Relaxed structures: R3c Ag3AsSe3(11-20) on P-3m1 BaMg2P2(10-11)

2 cells of Ag3AsSe3(11-20) on 3 of BaMg2P2(10-11), with [0001] along [2-1-1-3]; the film is strained by +1.1% and −3.9% in the plane and +1.6% along its normal. The learned potential PET-MAD placed the film on the substrate, for up to three pairs of terminations. DFT then relaxed up to 6 Å on each side of the interface, with the rest of the substrate held and the rest of the film rigid, and the same atoms of each slab alone.

The interface (48 Ag, 16 As, 21 Ba, 42 Mg, 42 P and 48 Se atoms), relaxed in r2SCAN+rVV10:
217
Lattice="2.175 8.4632 0 -13.0501 0 0 0 0 60.48" pbc="T T F"
Mg -8.7 3.185 7.617
Mg -4.349 3.185 7.617
Mg 0.001 3.185 7.617
P -10.873 4.409 8.011
P -6.523 4.409 8.011
P -2.173 4.409 8.011
Ba -8.697 6.896 8.12
Ba -4.348 6.896 8.12
Ba 0.003 6.896 8.12
P -8.7 0.82 8.461
P -4.35 0.82 8.461
P 0 0.82 8.461
Mg -10.874 1.991 9.285
Mg -6.524 1.991 9.285
Mg -2.174 1.991 9.285
Mg -10.875 4.851 10.598
Mg -6.525 4.851 10.598
Mg -2.175 4.851 10.598
P -8.701 6.1 11.352
P -4.351 6.1 11.352
P -0.001 6.1 11.352
Ba -8.7 0.071 11.604
Ba -4.35 0.071 11.604
Ba 0 0.071 11.604
P -10.876 2.526 11.817
P -6.526 2.526 11.817
P -2.176 2.526 11.817
Mg -8.7 3.758 12.562
Mg -4.35 3.758 12.562
Mg 0 3.758 12.562
Mg -8.7 6.539 13.984
Mg -4.35 6.539 13.984
Mg 0 6.539 13.984
P -10.875 7.778 14.771
P -6.525 7.778 14.771
P -2.175 7.778 14.771
Ba -10.875 1.756 14.96
Ba -6.525 1.756 14.96
Ba -2.175 1.756 14.96
P -8.7 4.196 15.149
P -4.35 4.196 15.149
P 0 4.196 15.149
Mg -10.875 5.435 15.935
Mg -6.525 5.435 15.935
Mg -2.175 5.435 15.935
Mg -10.875 8.216 17.357
Mg -6.525 8.216 17.357
Mg -2.175 8.216 17.357
P -10.875 0.991 18.144
P -6.525 0.991 18.144
P -2.175 0.991 18.144
Ba -8.7 3.432 18.333
Ba -4.35 3.432 18.333
Ba 0 3.432 18.333
P -10.875 5.873 18.522
P -6.525 5.873 18.522
P -2.175 5.873 18.522
Mg -8.7 7.112 19.309
Mg -4.35 7.112 19.309
Mg 0 7.112 19.309
Mg -10.875 1.43 20.731
Mg -6.525 1.43 20.731
Mg -2.175 1.43 20.731
P -8.7 2.668 21.517
P -4.35 2.668 21.517
P 0 2.668 21.517
Ba -10.875 5.109 21.706
Ba -6.525 5.109 21.706
Ba -2.175 5.109 21.706
P -8.7 7.55 21.895
P -4.35 7.55 21.895
P 0 7.55 21.895
Mg -8.7 0.326 22.682
Mg -4.35 0.326 22.682
Mg 0 0.326 22.682
Mg -8.7 3.107 24.104
Mg -4.35 3.107 24.104
Mg 0 3.107 24.104
P -2.177 4.322 24.864
P -10.858 4.354 24.871
P -6.536 4.366 24.858
Ba -8.684 6.818 25.095
Ba -4.359 6.816 25.111
Ba -0.003 6.801 25.05
P -8.704 0.737 25.28
P -4.352 0.735 25.283
P 0.012 0.77 25.29
Mg -2.204 1.944 25.976
Mg -6.53 1.952 25.992
Mg -10.824 1.997 26.068
Mg -10.808 4.788 27.429
Mg -6.557 4.766 27.409
Mg -2.199 4.812 27.384
P -0.007 6.018 28.097
P -4.333 5.969 28.234
P -8.707 6.013 28.362
Ba -13.007 0.057 28.496
P -6.546 2.378 28.481
P -2.186 2.407 28.566
P -10.803 2.461 28.636
Ba -6.538 8.424 28.871
Ba -2.21 8.364 28.867
Mg -4.429 3.543 29.049
Mg 0.028 3.634 29.071
Mg -8.595 3.609 29.373
Ag 0.578 6.23 30.458
Ag -4.236 5.676 30.787
Ag -9.175 6.143 30.807
Ag -2.373 2.858 30.959
Se -6.347 3.971 31.363
Se -4.534 8.21 31.402
Se 0.538 3.761 31.596
Se 1.96 8.042 31.622
Ag -4.957 1.922 31.93
Ag -10.961 2.066 32.724
Se -7.872 8.18 32.767
Se -1.357 8.452 32.937
Se -9.242 4.44 33.015
Se -2.837 4.426 32.959
As -7.884 0.632 33.286
As -1.3 0.873 33.299
As -0.529 5.06 33.34
As -6.925 5.098 33.443
Ag -5.008 1.352 34.694
Ag -10.612 5.82 34.677
Se 0.44 3.499 34.955
Se -4.817 7.59 34.998
Ag -11.127 0.148 35.169
Ag -9.574 2.939 35.215
Se -6.304 3.55 35.196
Ag -1.821 7.149 35.224
Se 1.484 8.11 35.303
Ag -3.871 4.491 35.487
Ag -1.391 2.543 36.412
Ag -6.828 6.775 36.412
Ag -7.024 0.857 36.901
Ag 0.589 5.089 36.901
Se -3.647 1.495 37.006
Se -9.084 5.726 37.006
Se -9.815 1.329 37.204
Se -2.202 5.561 37.204
Ag -7.483 3.891 37.75
Ag 0.13 8.122 37.75
Se 0.067 2.041 38.769
Se -5.371 6.273 38.769
As -10.693 2.812 38.916
As -3.081 7.043 38.916
As -4.162 2.812 38.988
As -9.599 7.043 38.988
Se -6.453 2.044 39.137
Se 1.16 6.275 39.137
Ag -0.969 3.883 40.159
Ag -6.407 8.115 40.159
Se -3.293 1.328 40.705
Se -8.73 5.559 40.705
Se -10.171 1.496 40.9
Se -2.558 5.728 40.9
Ag -0.498 0.861 41.01
Ag -5.935 5.093 41.01
Ag -7.913 2.544 41.493
Ag -0.3 6.775 41.493
Ag -5.197 0.427 42.179
Ag -10.634 4.659 42.179
Ag -3.217 2.973 42.668
Ag -8.655 7.204 42.668
Se 0.16 3.611 42.773
Se -5.278 7.842 42.773
Se -6.009 3.445 42.971
Se 1.604 7.677 42.971
Ag -11.289 1.775 43.517
Ag -3.676 6.007 43.517
Se -9.177 4.157 44.537
Se -1.565 8.389 44.537
As -1.449 0.696 44.683
As -6.887 4.928 44.683
As -7.968 0.696 44.755
As -0.355 4.928 44.755
Se -2.647 4.159 44.904
Se -8.084 8.391 44.904
Ag -4.776 1.768 45.927
Ag -10.213 5.999 45.927
Se 0.513 3.443 46.472
Se -4.924 7.675 46.472
Se -6.365 3.612 46.667
Se 1.248 7.843 46.667
Ag -9.742 2.977 46.777
Ag -2.129 7.208 46.777
Ag -11.719 0.428 47.261
Ag -4.107 4.659 47.261
Ag -1.687 2.733 47.78
Ag -7.124 6.964 47.78
Ag -6.486 0.876 48.339
Ag 1.127 5.107 48.339
Se -9.589 1.265 48.621
Se -1.976 5.497 48.621
Se -3.618 1.332 48.794
Se -9.055 5.564 48.794
Ag -7.501 3.567 49.32
Ag 0.112 7.798 49.32
Se 0.146 1.675 49.807
Se -5.292 5.907 49.807
As -10.688 2.489 50.427
As -3.075 6.72 50.427
Ag -0.948 3.783 50.794
Ag -6.386 8.014 50.794
Se -6.492 1.745 50.867
As -4.195 2.545 50.898
Se 1.12 5.976 50.867
As -9.632 6.777 50.898
Ag -1.313 1.156 51.758
Ag -6.751 5.388 51.758
Se -10.04 1.088 52.241
Ag -8.385 3.158 52.163
Se -2.428 5.32 52.241
Ag -0.773 7.389 52.163
Se -3.553 1.33 52.879
Se -8.991 5.562 52.879

The strained slab of R3c Ag3AsSe3(11-20) alone (48 Ag, 16 As and 48 Se atoms), relaxed in r2SCAN+rVV10:
112
Lattice="2.175 8.4632 0 -13.0501 0 0 0 0 35.84" pbc="T T F"
Se -6.253 3.379 6.894
Se 1.358 7.609 6.894
Se 0.304 3.149 7.508
Se -5.132 7.381 7.509
Ag -5.633 0.977 7.624
Ag -11.071 5.208 7.623
Ag -4.009 3.224 7.997
Ag -9.447 7.454 7.996
As -1.46 0.399 8.839
As -6.898 4.632 8.838
Se -9.192 3.802 8.894
Se -1.58 8.035 8.896
Ag -11.275 1.609 8.957
Ag -3.661 5.842 8.958
As -7.955 0.333 9.312
As -0.343 4.563 9.312
Se -2.539 3.734 9.947
Se -7.976 7.966 9.945
Ag -4.773 1.388 10.449
Ag -10.209 5.619 10.447
Se -6.294 3.416 10.939
Se 1.32 7.646 10.939
Se 0.757 3.362 11.132
Se -4.681 7.594 11.132
Ag -9.112 2.97 11.449
Ag -1.499 7.202 11.45
Ag -11.984 0.604 11.944
Ag -4.372 4.836 11.944
Ag -1.361 2.506 12.495
Ag -6.799 6.737 12.495
Ag -6.994 0.82 12.983
Ag 0.619 5.051 12.983
Se -3.617 1.457 13.088
Se -9.055 5.689 13.088
Se -9.786 1.292 13.287
Se -2.173 5.524 13.287
Ag -7.453 3.853 13.832
Ag 0.159 8.085 13.832
Se 0.096 2.004 14.852
Se -5.341 6.235 14.852
As -10.664 2.774 14.999
As -3.051 7.006 14.999
As -4.132 2.774 15.071
As -9.57 7.006 15.071
Se -6.423 2.006 15.22
Se 1.189 6.238 15.22
Ag -0.94 3.846 16.242
Ag -6.378 8.077 16.242
Se -3.264 1.29 16.787
Se -8.701 5.522 16.787
Se -10.141 1.459 16.983
Se -2.529 5.69 16.983
Ag -0.468 0.824 17.093
Ag -5.906 5.055 17.093
Ag -7.883 2.506 17.576
Ag -0.271 6.738 17.576
Ag -5.167 0.39 18.262
Ag -10.605 4.621 18.262
Ag -3.188 2.935 18.751
Ag -8.625 7.167 18.751
Se 0.189 3.573 18.856
Se -5.248 7.805 18.856
Se -5.979 3.408 19.054
Se 1.633 7.639 19.054
Ag -11.259 1.738 19.6
Ag -3.647 5.969 19.6
Se -9.148 4.12 20.619
Se -1.535 8.351 20.619
As -7.938 0.659 20.838
As -1.42 0.659 20.766
As -6.857 4.89 20.766
As -0.326 4.89 20.838
Se -2.617 4.122 20.987
Se -8.055 8.354 20.987
Ag -4.746 1.73 22.009
Ag -10.184 5.962 22.009
Se 0.543 3.406 22.555
Se -4.895 7.638 22.555
Se -6.335 3.574 22.75
Se 1.277 7.806 22.75
Ag -9.712 2.939 22.86
Ag -2.1 7.171 22.86
Ag -11.69 0.39 23.343
Ag -4.077 4.622 23.343
Ag -1.657 2.695 23.863
Ag -7.095 6.927 23.863
Ag -6.457 0.838 24.422
Ag 1.156 5.07 24.422
Se -9.559 1.228 24.704
Se -1.947 5.459 24.704
Se -3.588 1.295 24.877
Se -9.026 5.526 24.877
Ag -7.471 3.529 25.403
Ag 0.141 7.761 25.403
Se 0.175 1.638 25.889
Se -5.262 5.869 25.889
As -10.659 2.451 26.509
As -3.046 6.683 26.509
Se -6.463 1.707 26.95
Ag -0.919 3.745 26.877
Se 1.15 5.939 26.95
Ag -6.356 7.977 26.877
As -4.165 2.508 26.981
As -9.603 6.739 26.981
Ag -1.284 1.119 27.841
Ag -6.721 5.35 27.841
Ag -8.356 3.12 28.245
Ag -0.743 7.352 28.245
Se -10.011 1.051 28.324
Se -2.398 5.282 28.324
Se -3.524 1.293 28.962
Se -8.961 5.524 28.962
